Relaxed structures from a DFT study of gaseous Si(NMe2)2(OEt); name: bis(dimethylamido)(ethoxo)silicon

They can include metastable forms and fragments. An ion may have rearranged or come apart. Learned potentials proposed many of the starting structures.

The neutral form of Si(NMe2)2(OEt) (6 C, 17 H, 2 N, 1 O and 1 Si atoms, doublet), relaxed in ωB97X-D3(BJ):
27
pbc="F F F"
Si 0.073 -0.324 0.823
C 0.477 2.147 2.072
N 1.002 1.048 1.283
C 2.451 1.019 1.222
H -0.621 2.122 2.075
H 0.798 3.115 1.645
H 0.835 2.109 3.119
H 2.905 0.949 2.229
H 2.84 1.937 0.743
H 2.79 0.156 0.631
C 0.751 -2.319 -1.01
N 0.69 -0.911 -0.673
C 0.995 -0.026 -1.783
H 0.03 -2.586 -1.808
H 0.52 -2.931 -0.124
H 1.759 -2.603 -1.366
H 2.019 -0.201 -2.164
H 0.294 -0.172 -2.628
H 0.925 1.023 -1.46
C -2.839 -0.419 -1.116
C -2.595 -0.514 0.382
O -1.477 0.271 0.778
H -2.973 0.632 -1.416
H -1.986 -0.83 -1.677
H -3.745 -0.981 -1.397
H -3.47 -0.14 0.939
H -2.45 -1.57 0.68

The cation of Si(NMe2)2(OEt) (6 C, 17 H, 2 N, 1 O and 1 Si atoms, charge +1, singlet), relaxed in ωB97X-D3(BJ):
27
pbc="F F F"
Si 0.075 0.237 -0.359
C -1.204 1.366 1.77
N 0.008 0.756 1.206
C 1.114 0.636 2.166
H -1.592 0.751 2.597
H -1.985 1.465 1.004
H -0.973 2.371 2.153
H 1.483 1.63 2.461
H 1.942 0.055 1.74
H 0.757 0.11 3.066
C 1.61 -0.724 -2.401
N 1.493 0.097 -1.185
C 2.726 0.812 -0.831
H 1.883 -0.087 -3.256
H 2.389 -1.489 -2.26
H 0.657 -1.221 -2.625
H 3.079 1.38 -1.705
H 2.549 1.522 -0.013
H 3.513 0.102 -0.529
C -2.426 -1.801 0.148
C -2.53 -0.679 -0.862
O -1.229 -0.112 -1.171
H -2.049 -1.442 1.119
H -3.422 -2.238 0.319
H -1.768 -2.604 -0.22
H -3.175 0.14 -0.51
H -2.923 -1.033 -1.824

The anion of Si(NMe2)2(OEt) (6 C, 17 H, 2 N, 1 O and 1 Si atoms, charge -1, singlet), relaxed in ωB97X-D3(BJ):
27
pbc="F F F"
Si -0.097 -0.24 0.961
C 0.438 2.382 1.783
N 0.957 1.253 1.048
C 2.344 1.018 1.368
H -0.616 2.548 1.515
H 1.004 3.308 1.545
H 0.492 2.249 2.892
H 2.523 0.82 2.453
H 2.971 1.893 1.095
H 2.714 0.144 0.808
C 1.009 -0.287 -1.666
N 0.724 -1 -0.448
C 0.859 -2.422 -0.576
H 2.055 -0.451 -2.011
H 0.869 0.792 -1.498
H 0.344 -0.597 -2.505
H 0.199 -2.852 -1.368
H 1.898 -2.727 -0.84
H 0.595 -2.905 0.379
C -2.719 -0.762 -1.282
C -2.649 0 0.043
O -1.42 0.639 0.221
H -2.513 -0.082 -2.125
H -1.959 -1.559 -1.302
H -3.716 -1.218 -1.43
H -3.455 0.764 0.066
H -2.853 -0.708 0.876
